Relaxed structures: amorphous SiO2/HfO2 with an oxide layer of 75% Ta and 25% C

Each slab has the added oxide between SiO2 below and HfO2 above. Learned potentials melted, quenched and relaxed it. DFT then relaxed only its middle, for up to 12 steps.

A slab (C2Hf24O115Si24Ta6), relaxed in r2SCAN:
171
Lattice="10.5 0 0 0 10.5 0 0 0 30" pbc="T T F"
O 1.002 2.716 5.31
O 2.278 7.878 5.331
O 2.104 0.169 5.372
O 9.487 4.816 5.427
O 1.642 5.239 5.438
O 3.65 2.209 5.575
O 10.461 9.365 5.634
Si 2.14 1.703 5.924
Si 0.465 4.179 5.852
Si 1.547 9.244 5.913
O 4.192 6.049 6.017
Si 2.596 6.413 6.036
O 9.032 7.354 6.018
O 7.857 9.764 5.98
O 6.905 5.936 6.075
O 5.622 3.816 6.174
O 6.033 1.217 6.346
Si 8.516 5.862 6.288
Si 9.152 8.893 6.446
Si 4.952 2.414 6.522
Si 5.515 5.344 6.689
Si 6.982 0.121 7.049
O 0.287 3.91 7.442
O 1.738 9.137 7.517
O 2.01 1.713 7.561
O 2.138 6.531 7.591
O 8.753 5.523 7.852
O 6.092 9.52 7.879
O 8.085 0.843 8.032
O 4.447 2.524 8.073
O 9.304 9.105 8.081
O 5.449 5.414 8.325
O 3.814 0.083 8.44
Si 2.284 7.912 8.414
Si 9.769 4.477 8.542
Si 3.244 1.565 8.603
O 3.886 8.082 8.662
Si 4.805 9.402 8.85
Si 8.841 10.341 9.096
O 8.927 3.361 9.339
O 0.177 5.281 9.615
O 1.395 7.873 9.721
O 10.193 0.175 9.998
Si 5.509 5.297 9.976
O 2.952 1.696 10.187
O 7.731 10.337 10.306
O 5.158 9.281 10.4
O 6.845 4.491 10.482
O 5.557 1.545 10.643
O 4.121 4.711 10.6
O 5.637 6.761 10.667
Si 8.233 3.697 10.783
Si 6.972 0.965 11.239
Si 0.348 5.122 11.216
Si 1.64 7.796 11.307
Si 4.817 7.97 11.334
Si 4.084 1.574 11.382
O 7.948 2.25 11.452
O 1.653 4.212 11.522
O 3.228 7.652 11.527
Si 0.146 10.466 11.527
O 9.384 4.491 11.666
O 1.1 9.24 11.836
Si 3.238 4.307 11.947
O 0.7 6.596 11.854
O 4.004 0.263 12.331
O 3.811 2.835 12.327
O 0.594 1.366 12.386
O 6.622 0.323 12.669
O 5.401 8.48 12.741
O 9.47 0.017 12.771
Si 5.263 10.066 13.133
C 10.125 1.066 13.271
O 3.371 5.211 13.256
O 9.918 1.628 14.326
O 5.056 10.127 14.702
O 3.703 7.606 14.825
O 1.743 10.309 14.77
O 5.509 4.697 15.22
Hf 3.616 5.605 15.193
C 2.125 0.424 15.686
O 7.713 2.678 15.661
O 6.78 8.201 15.88
Ta 4.905 8.564 15.858
O 1.782 5.881 16.113
O 3.228 3.877 16.304
O 7.867 5.554 16.303
Ta 9.404 2.073 16.432
Ta 6.639 4.038 16.482
O 2.495 1.031 16.6
O 0.42 3.182 16.562
O 4.858 6.84 17.032
O 9.621 0.393 17.154
Ta 1.824 4.444 17.316
Ta 7.238 7.011 17.305
O 4.449 9.676 17.252
O 5.438 3.281 17.647
O 8.866 7.606 17.91
O 8.71 2.825 18.014
O 6.62 5.483 18.47
O 2.614 5.805 18.663
O 0.08 4.756 18.843
O 2.561 3.312 18.909
O 6.232 8.075 18.872
O 6.04 1.297 19.027
O 0.635 1.486 19.028
O 0.838 8.391 18.955
Hf 5.125 9.987 19.088
Hf 4.534 6.647 19.184
Hf 9.924 10.119 19.187
Hf 4.572 2.735 19.403
Hf 10.083 6.78 19.391
O 7.859 10.022 19.38
O 3.635 0.809 19.645
Ta 9.936 3.019 19.561
O 3.755 8.577 19.63
O 4.694 4.748 19.926
O 8.365 6.312 20.338
O 9.278 1.213 20.395
O 8.402 3.508 20.507
Hf 6.852 4.908 20.512
O 9.431 8.528 20.458
Hf 7.308 1.26 20.589
Hf 2.016 1.509 20.572
Hf 2.527 4.77 20.624
Hf 2.049 8.215 20.605
Hf 7.464 8.278 20.595
O 6.031 2.939 21.003
O 0.746 3.222 21.048
O 0.813 6.515 21.004
O 3.323 6.588 20.968
O 1.128 10.126 20.98
O 5.987 6.705 21.053
O 6.086 10.012 21.077
O 3.346 2.974 21.189
O 1.962 1.335 22.73
O 7.209 1.331 22.718
O 1.965 4.832 22.737
O 7.212 4.838 22.721
O 1.962 8.328 22.73
O 7.21 8.329 22.725
O 4.682 1.323 22.918
O 9.937 1.333 22.92
O 4.687 4.826 22.927
O 9.938 4.83 22.924
O 4.685 8.324 22.924
O 9.937 8.331 22.918
Hf 0.555 3.081 23.218
Hf 5.798 3.075 23.202
Hf 0.556 6.581 23.215
Hf 5.804 6.576 23.212
Hf 0.553 10.08 23.21
Hf 5.799 10.076 23.207
Hf 3.218 1.322 24.315
Hf 8.465 1.33 24.304
Hf 3.221 4.823 24.32
Hf 8.465 4.83 24.307
Hf 3.218 8.322 24.315
Hf 8.468 8.33 24.307
O 1.926 3.075 24.693
O 4.369 3.07 24.737
O 7.173 3.082 24.669
O 9.613 3.079 24.739
O 1.926 6.582 24.692
O 4.369 6.572 24.742
O 7.175 6.581 24.686
O 9.615 6.582 24.733
O 1.926 10.079 24.681
O 4.369 10.072 24.74
O 7.174 10.086 24.676
O 9.615 10.08 24.733

A slab (C2Hf24O115Si24Ta6), relaxed in r2SCAN:
171
Lattice="10.5 0 0 0 10.5 0 0 0 30" pbc="T T F"
O 3.56 4.599 5.198
O 1.228 3.155 5.401
O 5.62 2.829 5.524
O 6.222 5.467 5.452
O 1.014 5.761 5.551
O 0.452 0.403 5.795
Si 5.069 4.354 5.845
Si 2.032 4.522 5.85
O 6.392 0.08 5.909
O 8.871 6.285 5.866
O 6.923 8.059 5.973
O 0.21 8.219 6.056
Si 7.275 6.494 6.207
Si 0.953 1.858 6.362
Si 10.4 6.647 6.352
Si 6.131 1.59 6.476
Si 10.399 9.663 6.728
Si 7.186 9.444 6.788
O 8.786 9.761 6.899
O 2.431 1.623 6.971
O 7.603 1.926 7.035
O 10.278 2.245 7.416
O 4.848 4.446 7.451
O 2.263 4.556 7.462
O 5.017 1.381 7.63
O 8.531 4.134 7.791
O 7.056 6.276 7.799
Si 8.781 2.547 7.923
O 0.083 6.417 7.962
Si 3.51 1.493 8.164
O 0.661 9.747 8.174
O 6.623 9.384 8.323
Si 3.548 4.322 8.421
Si 7.683 5.137 8.729
O 3.064 0.186 8.973
O 3.448 2.837 9.068
Si 1.562 10.266 9.421
O 8.621 2.109 9.458
Si 10.323 6.041 9.505
O 6.567 4.419 9.631
O 3.632 5.376 9.613
O 8.757 5.753 9.741
Si 6.562 9.372 9.949
O 0.826 1.049 10.1
O 0.636 4.735 10.052
O 7.053 0.315 10.546
O 7.441 8.108 10.507
O 5.068 9.087 10.541
O 0.09 7.243 10.551
O 1.811 9.176 10.578
Si 8.009 1.586 10.862
Si 3.792 5.31 11.225
Si 6.551 4.302 11.25
Si 0.371 1.342 11.637
O 7.259 2.866 11.593
Si 0.942 4.435 11.637
O 4.004 6.839 11.635
O 4.993 4.313 11.683
O 9.267 1.102 11.77
O 2.495 4.697 11.925
O 7.172 5.669 11.885
Si 7.379 7.301 11.936
Si 4.646 8.291 11.905
O 0.621 2.9 12.011
Si 10.359 7.123 12.164
Si 1.877 9.318 12.196
O 0.097 5.534 12.521
O 1.23 0.287 12.559
O 8.845 7.519 12.608
O 3.448 9.141 12.641
O 6.061 7.951 12.687
O 0.938 8.141 12.829
O 3.691 2.889 14.101
O 7.292 10.104 14.211
C 4.651 3.467 14.383
O 9.269 3.473 14.662
O 5.629 4.03 14.69
C 8.795 4.535 14.717
O 8.318 5.589 14.794
O 2.686 5.973 15.104
Ta 7.022 10.289 15.893
O 6.041 1.44 16.082
O 5.352 9.193 16.425
O 8.634 0.764 16.602
O 0.331 7.175 16.637
Ta 2.352 6.467 16.713
O 2.691 8.463 16.68
O 0.521 2.385 16.774
O 7.841 8.653 16.797
O 4.154 3.4 17.036
O 3.237 0.833 17.134
O 7.79 3.307 17.149
Ta 5.899 2.794 17.413
O 4.34 6.365 17.422
Ta 9.329 2.229 17.485
O 1.516 4.854 17.451
Hf 6.018 7.49 17.541
Hf 2.344 2.771 17.578
O 7.807 6.367 17.619
Ta 9.353 7.667 17.572
Ta 3.711 9.639 17.633
O 6.017 4.37 18.677
O 9.908 9.04 18.742
O 5.873 1.65 18.859
O 5.174 8.844 18.853
O 9.595 3.915 19.043
O 9.642 1.299 19.139
O 1.983 1.603 19.206
O 9.682 6.522 19.201
O 2.49 9.442 19.19
O 2.67 3.972 19.33
O 2.474 6.553 19.278
Hf 7.815 5.211 19.442
Hf 4.324 5.33 19.514
O 6.104 6.643 19.484
Hf 0.857 5.115 19.607
Hf 0.748 10.43 19.651
O 7.638 3.587 20.66
Hf 6.029 2.24 20.839
Hf 9.434 2.513 20.84
O 4.533 3.724 20.825
Hf 2.529 7.924 20.844
O 7.727 8.792 20.755
Hf 2.688 2.562 20.88
Hf 9.42 7.809 20.888
Hf 5.812 8.141 20.877
O 0.766 3.631 20.99
O 0.698 8.94 21.019
O 8.065 6.189 21.215
O 4.23 6.444 21.215
O 0.641 1.079 21.305
O 7.777 1.208 21.323
O 4.232 1.253 21.286
O 0.769 6.362 21.263
O 4.126 9.002 21.302
O 2.499 2.275 22.936
O 6.002 2.278 22.933
O 9.493 2.281 22.938
O 2.515 7.524 22.929
O 6.009 7.527 22.929
O 9.501 7.529 22.936
O 2.508 4.997 23.129
O 6.008 4.999 23.132
O 9.507 5.003 23.139
O 2.504 10.249 23.125
O 6.008 10.252 23.124
O 9.506 10.251 23.128
Hf 0.755 0.865 23.419
Hf 4.256 0.866 23.414
Hf 7.756 0.87 23.416
Hf 0.76 6.112 23.419
Hf 4.259 6.115 23.416
Hf 7.756 6.118 23.421
Hf 2.505 3.528 24.522
Hf 6.004 3.529 24.521
Hf 9.503 3.53 24.526
Hf 2.51 8.777 24.514
Hf 6.009 8.78 24.514
Hf 9.507 8.781 24.519
O 0.749 2.233 24.892
O 4.254 2.235 24.889
O 7.749 2.236 24.894
O 4.253 4.678 24.947
O 0.764 7.483 24.886
O 4.263 7.486 24.887
O 7.753 7.488 24.893
O 0.757 9.924 24.945
O 4.257 9.928 24.939
O 7.759 9.93 24.942
O 0.759 4.675 24.951
O 7.754 4.68 24.951

A slab (C2Hf24O115Si24Ta6), relaxed in r2SCAN:
171
Lattice="10.5 0 0 0 10.5 0 0 0 30" pbc="T T F"
O 8.038 7.598 5.36
O 1.297 8.131 5.445
O 9.515 9.741 5.383
O 1.598 0.231 5.61
O 1.614 5.299 5.563
O 8.597 4.931 5.745
O 6.602 9.758 5.839
O 2.584 2.646 5.859
Si 0.568 9.525 5.943
Si 8.099 9.102 5.99
O 4.185 0.449 6.321
Si 8.619 6.443 6.324
Si 1.216 6.733 6.286
Si 2.69 1.112 6.442
O 0.085 3.268 6.357
Si 1.607 3.85 6.367
O 10.165 6.702 6.725
Si 9.147 3.828 6.821
O 7.977 2.748 6.987
Si 5.559 10.349 6.979
O 2.138 6.81 7.621
O 8.351 9.051 7.601
O 0.426 9.484 7.569
O 6.371 1.012 7.726
O 7.773 6.522 7.697
O 2.039 4.202 7.886
O 2.243 1.185 8.012
O 9.152 0.88 8.187
Si 7.746 1.691 8.182
O 5.19 9.317 8.21
O 9.245 4.48 8.329
Si 9.56 9.828 8.357
Si 2.451 5.575 8.634
O 4.422 3.026 8.811
Si 8.066 5.465 8.877
O 4.051 5.562 8.879
O 6.657 4.666 8.956
Si 3.256 1.917 9.15
Si 5.092 4.413 9.398
Si 4.984 9.86 9.726
O 4.116 0.694 9.751
O 7.753 1.775 9.843
O 9.312 9.742 9.963
O 1.698 5.714 10.08
O 2.215 2.596 10.194
O 8.602 6.099 10.239
O 6.486 9.903 10.413
Si 8.838 0.731 10.614
O 10.284 1.498 10.556
O 4.472 8.802 10.891
O 5.112 4.378 11.016
Si 1.222 1.786 11.185
O 6.55 7.268 11.216
Si 6.01 8.747 11.508
O 2.103 0.536 11.644
Si 1.276 5.455 11.618
Si 7.87 6.441 11.635
O 10.429 4.5 11.654
O 8.348 0.438 12.126
C 10.185 3.378 12.354
O 7.327 5.1 12.351
O 0.861 6.769 12.434
O 0.819 2.646 12.537
Si 5.801 4.606 12.46
O 2.428 4.776 12.536
O 8.824 7.33 12.557
O 9.107 3.037 12.704
O 0.235 9.24 12.722
O 6.526 9.185 12.964
Si 10.281 7.745 13.121
O 5.518 3.289 13.349
O 4.973 5.77 13.306
Ta 1.837 10.102 13.287
Si 7.567 10.367 13.416
O 2.953 8.807 13.56
O 6.595 0.951 14.11
Ta 3.429 5.088 14.115
O 3.672 1.039 14.364
O 8.614 9.874 14.548
Ta 5.295 2.056 14.849
O 10.156 7.755 14.752
O 1.245 0.504 14.871
O 9.496 3.961 15.131
O 2.779 6.304 15.235
O 3.824 3.675 15.328
Si 9.179 8.766 15.592
O 1.127 3.943 15.766
O 6.885 5.413 15.763
C 10.436 3.531 15.889
Ta 2.736 0.613 16.087
O 5.052 8.085 16.102
O 6.459 2.679 16.234
O 7.905 7.997 16.202
O 2.57 9.326 16.461
O 4.623 1.11 16.583
Hf 8.036 4.06 16.655
Ta 6.395 6.981 16.663
O 10.018 2.731 16.852
O 9.962 9.359 16.897
Hf 3.276 7.562 17.044
O 2.16 2.014 17.201
Hf 2.782 4.177 17.223
O 4.637 5.88 17.295
O 9.17 5.34 17.56
O 2.094 6.009 17.831
Hf 5.596 1.837 18.253
O 6.975 0.463 18.404
O 4.279 3.536 18.435
O 6.935 3.747 18.55
O 1.483 0.034 18.57
O 1.426 3.845 18.632
O 6.617 6.856 18.564
Ta 10.494 9.29 18.712
Hf 0.586 2.03 18.77
O 0.548 7.516 18.873
O 3.389 8.308 18.86
Hf 0.147 5.397 18.953
Hf 5.249 5.193 19.116
O 9.649 0.544 19.367
O 4.333 0.897 19.458
O 9.704 3.32 19.54
O 8.888 8.747 19.666
Hf 7.766 0.125 20.138
O 9.02 5.752 20.208
Hf 2.406 7.161 20.233
Hf 2.71 0.191 20.258
Hf 8.019 3.848 20.32
O 3.96 5.948 20.252
Hf 7.686 7.253 20.292
O 1.532 1.753 20.551
O 6.986 2.021 20.646
O 6.584 5.412 20.725
O 1.178 5.663 20.706
O 1.476 9.041 20.732
O 6.64 9.003 20.757
O 7.866 0.25 22.375
O 2.616 0.25 22.371
O 7.866 3.75 22.377
O 2.614 3.75 22.373
O 7.868 7.249 22.376
O 2.616 7.25 22.37
O 0.087 0.25 22.564
O 5.338 0.25 22.568
O 5.336 3.748 22.567
O 0.086 3.751 22.568
O 5.34 7.249 22.567
O 0.087 7.251 22.567
Hf 1.202 2.001 22.855
Hf 6.454 2 22.86
Hf 1.201 5.502 22.854
Hf 6.453 5.498 22.858
Hf 1.203 9 22.852
Hf 6.454 8.999 22.857
Hf 3.866 0.248 23.957
Hf 9.119 0.248 23.958
Hf 3.865 3.748 23.958
Hf 9.116 3.749 23.961
Hf 3.866 7.249 23.954
Hf 9.117 7.25 23.96
O 2.571 2.002 24.329
O 7.822 2.002 24.335
O 2.57 5.504 24.328
O 7.821 5.501 24.334
O 2.571 9.003 24.327
O 7.822 9.002 24.333
O 5.013 1.999 24.384
O 10.264 1.998 24.381
O 5.011 5.498 24.38
O 10.263 5.5 24.382
O 5.013 8.998 24.38
O 10.264 9 24.38

A slab (C2Hf24O115Si24Ta6), relaxed in r2SCAN:
171
Lattice="10.5 0 0 0 10.5 0 0 0 30" pbc="T T F"
O 6.117 7.909 5.322
O 3.55 8.438 5.261
O 8.722 7.001 5.493
O 0.806 8.001 5.455
O 2.307 5.9 5.702
O 5.354 0.035 5.92
Si 2.321 7.546 5.883
Si 4.986 8.916 5.947
O 6.654 5.325 5.963
Si 7.18 6.887 6.053
O 6.625 2.439 6.325
Si 10.06 7.42 6.359
Si 6.469 0.862 6.845
O 7.717 10.283 6.789
O 0.992 3.598 6.896
Si 6.401 3.985 6.906
Si 1.484 5.181 6.95
O 0.138 6.085 7.12
O 9.618 8.591 7.411
O 4.889 4.062 7.475
O 7.299 7.582 7.539
O 2.421 7.739 7.498
O 4.834 8.659 7.554
Si 8.091 9.01 7.776
O 7.447 4.266 8.105
Si 1.266 2.675 8.231
O 2.571 5.163 8.176
O 0.709 1.144 8.343
Si 3.432 8.661 8.348
O 2.777 10.134 8.341
O 2.889 2.609 8.422
O 6.251 1.048 8.47
Si 3.678 4.028 8.542
Si 1.492 0.085 9.281
O 6.096 6.221 9.29
O 0.529 3.435 9.44
Si 7.304 5.156 9.438
O 8.321 9.295 9.354
O 0.565 9.299 9.505
O 3.682 7.607 9.582
O 8.738 5.868 9.664
Si 5.976 0.58 10.007
O 4.128 4.828 9.966
Si 4.683 6.404 10.073
O 5.601 9.48 10.058
Si 9.672 9.108 10.277
O 7.024 4.181 10.713
O 1.761 0.681 10.767
O 4.791 1.305 10.876
O 7.257 0.839 10.97
Si 0.351 3.76 10.999
Si 9.523 6.191 11.052
O 9.794 7.738 11.085
O 0.422 5.373 11.154
O 9.385 3.263 11.514
O 5.16 7.149 11.484
Si 5.616 8.717 11.527
O 9.479 10.183 11.455
O 1.5 3.041 11.859
Si 8.06 4.107 11.961
Si 7.979 10.33 12.028
O 7.15 8.906 12.064
Si 1.701 1.467 12.205
O 8.571 5.634 12.255
Si 4.588 0.809 12.451
O 4.667 9.66 12.463
O 3.124 1.262 12.921
O 1.511 7.473 13.128
O 7.349 3.455 13.226
O 0.566 1.05 13.278
O 8.069 0.407 13.509
O 5.672 1.394 13.491
C 2.132 6.683 13.705
O 5.941 6.533 14.163
O 2.739 5.852 14.293
Ta 7.322 1.968 14.375
Si 10.497 1.352 14.779
O 9.168 2.304 14.818
C 6.097 7.217 15.072
O 1.17 2.211 15.549
O 10.11 0.007 15.569
O 2.977 8.13 15.669
O 4.131 1.67 15.751
O 6.419 2.935 15.875
O 6.257 7.933 15.988
O 7.156 0.538 16.141
O 8.206 5.064 16.07
O 9.013 7.825 16.225
O 0.658 5.845 16.377
O 2.882 4.211 16.554
Ta 2.631 2.407 16.718
Hf 8.686 9.75 16.731
Hf 2.626 6.251 16.794
Ta 5.519 1.363 16.994
O 5.398 5.346 16.974
Ta 9.475 6.199 17.047
Ta 6.881 4.407 17.236
Ta 3.051 9.193 17.181
O 2.015 0.384 17.307
O 4.816 10.118 17.331
O 1.512 7.924 17.62
O 4.085 7.555 17.825
O 4.22 2.129 18.2
O 6.754 2.637 18.346
O 7.553 8.958 18.35
O 9.573 0.018 18.358
O 9.616 4.556 18.425
O 7.515 5.94 18.4
Hf 5.986 7.507 18.514
O 1.923 2.601 18.592
O 9.714 7.177 18.749
O 2.35 5.724 18.827
Hf 0.9 0.522 19.198
O 2.625 9.386 19.187
Hf 0.626 3.895 19.545
Hf 1.117 7.55 19.536
O 5.425 6.216 19.879
O 10.477 2.104 20.002
O 5.542 8.777 19.95
Hf 8.582 9.458 20.062
Hf 3.518 2.386 20.201
Hf 8.719 5.844 20.236
O 0.166 9.277 20.186
Hf 6.667 2.431 20.38
O 4.987 3.696 20.44
Hf 3.716 5.67 20.447
O 5.022 1.006 20.468
O 0.208 5.721 20.467
Hf 4.04 9.711 20.564
O 7.685 0.638 20.783
O 2.381 0.751 20.834
O 7.744 4.093 20.83
O 7.977 7.63 20.822
O 2.374 4.01 20.874
O 2.689 7.459 20.915
O 3.733 2.37 22.561
O 8.982 2.367 22.559
O 3.734 5.859 22.559
O 8.982 5.864 22.559
O 3.736 9.359 22.555
O 8.989 9.361 22.558
O 1.203 2.362 22.75
O 6.459 9.36 22.747
O 6.454 2.364 22.753
O 1.204 5.861 22.75
O 6.455 5.862 22.755
O 1.209 9.362 22.757
Hf 2.32 0.614 23.04
Hf 7.572 0.614 23.035
Hf 2.324 4.113 23.041
Hf 7.572 4.113 23.041
Hf 2.323 7.611 23.037
Hf 7.575 7.611 23.041
Hf 4.985 2.362 24.146
Hf 10.234 2.362 24.144
Hf 4.986 5.86 24.147
Hf 10.237 5.861 24.144
Hf 4.988 9.36 24.139
Hf 10.236 9.361 24.146
O 3.689 0.615 24.51
O 8.937 0.616 24.512
O 3.69 4.119 24.52
O 8.941 4.119 24.517
O 3.692 7.612 24.509
O 8.943 7.614 24.516
O 0.879 0.614 24.569
O 6.13 0.609 24.56
O 0.884 4.11 24.567
O 6.134 4.109 24.571
O 0.885 7.609 24.567
O 6.135 7.614 24.567

A slab (C2Hf24O115Si24Ta6), relaxed in r2SCAN:
171
Lattice="10.5 0 0 0 10.5 0 0 0 30" pbc="T T F"
O 10.174 3.996 5.298
O 0.719 6.55 5.366
O 10.313 9.225 5.459
O 7.575 3.194 5.6
O 9.475 1.37 5.689
O 2.319 4.42 5.677
O 6.128 1.006 5.776
Si 0.816 5 5.93
Si 9.132 2.937 6.007
O 4.923 3.544 5.951
Si 0.765 8.012 6.07
O 2.261 8.677 6.13
O 4.152 6.164 6.219
Si 10.264 0.127 6.343
Si 6.217 2.586 6.277
Si 3.755 4.588 6.449
O 5.412 8.695 6.353
O 3.888 0.28 6.529
O 1.303 0.606 6.559
Si 5.433 10.312 6.67
Si 2.505 10.096 6.932
Si 4.936 7.294 7.095
O 0.504 5.069 7.528
O 6.242 6.45 7.542
O 9.269 3.171 7.611
O 0.287 7.834 7.614
O 9.679 10.195 7.806
O 6.409 2.52 7.902
O 3.454 4.271 8.013
O 8.171 8.088 7.964
O 6.099 10.469 8.153
Si 9.75 4.507 8.396
O 4.032 7.667 8.399
Si 9.619 8.668 8.364
O 8.523 5.543 8.522
Si 7.463 6.754 8.535
O 2.544 9.824 8.524
Si 6.594 1.3 8.964
O 8.121 1.283 9.45
Si 3.137 8.578 9.359
Si 3.583 4.212 9.635
O 4.608 2.962 9.879
O 10.189 4.302 9.925
O 6.752 6.784 9.967
O 9.751 8.62 9.96
O 2.164 3.769 10.229
O 4.377 5.479 10.324
O 2.1 7.705 10.331
O 5.709 1.174 10.354
C 4.58 1.848 10.607
O 0.041 1.887 10.589
Si 8.97 1.486 10.825
Si 0.692 3.397 10.829
O 3.832 8.921 10.832
Si 5.82 5.946 11.002
O 3.72 1.489 11.352
C 2.885 8.097 11.414
O 6.573 4.606 11.482
Si 9.342 9.013 11.47
O 8.84 0.059 11.594
O 8.267 2.628 11.69
O 8.245 8.004 12.067
O 5.723 7.022 12.213
O 0.225 9.099 12.343
O 0.739 3.687 12.403
Si 7.18 3.498 12.507
O 2.771 7.787 12.546
O 5.997 2.558 13.061
Si 6.959 7.689 13.057
O 7.968 4.187 13.726
O 0.204 1.48 13.83
O 3.05 2.769 13.923
O 6.649 9.061 13.852
Ta 0.199 10.139 13.923
O 4.227 0.047 14.077
Ta 1.311 3.157 14.21
O 7.339 6.634 14.202
Hf 4.84 1.905 14.493
O 9.177 9.475 14.697
O 1.186 4.936 14.836
O 1.752 9.809 14.823
Ta 7.983 5.22 15.346
Si 3.301 10.105 15.298
O 6.56 0.858 15.568
O 9.568 6.184 15.604
Ta 7.38 9.616 15.559
O 5.104 3.452 15.771
Si 0.63 5.879 16.045
O 3.738 8.752 16.035
O 1.266 2.645 16.095
O 1.536 7.24 16.096
O 3.382 0.948 16.232
O 8.39 3.52 16.181
O 3.861 6.162 16.385
O 6.638 5.612 16.678
O 6.759 8.331 16.691
Si 2.996 7.512 16.766
O 8.555 10.403 16.943
Hf 7.755 1.895 17.044
Ta 4.792 4.725 17.115
O 0.945 0.275 17.544
O 0.556 5.255 17.499
Ta 2.026 1.744 17.59
O 6.153 2.349 18.049
O 3.465 4 18.206
Hf 6.795 7.099 18.384
O 3.068 7.793 18.354
O 0.197 8.204 18.534
O 9.036 1.67 18.562
Hf 9.852 9.947 18.644
O 8.458 5.84 18.67
O 3.615 1.312 18.842
O 5.322 5.62 18.832
O 8.169 8.687 18.99
Hf 0.082 6.369 19.132
O 1.332 2.256 19.304
O 5.572 8.666 19.419
Hf 5.41 1.879 19.826
O 1.755 5.689 19.945
Hf 3.552 5.126 20.119
Hf 3.619 8.679 20.08
O 1.891 9.894 20.197
O 6.844 0.548 20.337
Hf 8.513 1.886 20.441
O 6.949 3.28 20.382
Hf 2.464 1.18 20.549
Hf 7.995 5.154 20.529
O 6.967 6.907 20.567
Hf 7.227 9.005 20.638
O 9.43 10.456 20.68
O 4.171 3.249 20.837
O 4.314 0.091 20.904
O 9.484 3.562 20.911
O 9.621 6.521 20.906
O 4.102 6.917 20.92
O 3.065 1.662 22.524
O 8.316 1.665 22.529
O 3.057 5.148 22.527
O 8.307 5.149 22.529
O 3.064 8.652 22.526
O 8.316 8.652 22.527
O 0.34 1.654 22.719
O 5.59 1.658 22.721
O 0.333 5.151 22.723
O 5.583 5.157 22.728
O 0.34 8.649 22.715
O 5.586 8.653 22.722
Hf 4.469 3.405 23.014
Hf 9.716 3.401 23.014
Hf 4.47 6.904 23.014
Hf 9.721 6.9 23.011
Hf 4.475 10.407 23.01
Hf 9.726 10.401 23.009
Hf 1.807 1.653 24.106
Hf 7.058 1.657 24.111
Hf 1.802 5.149 24.11
Hf 7.053 5.154 24.114
Hf 1.806 8.649 24.106
Hf 7.056 8.654 24.108
O 0.652 3.401 24.54
O 3.093 3.403 24.485
O 5.902 3.405 24.543
O 8.343 3.405 24.49
O 0.655 6.902 24.539
O 3.094 6.902 24.481
O 5.905 6.909 24.544
O 8.346 6.902 24.48
O 0.659 10.399 24.534
O 3.098 10.405 24.475
O 5.909 10.405 24.537
O 8.349 10.406 24.475
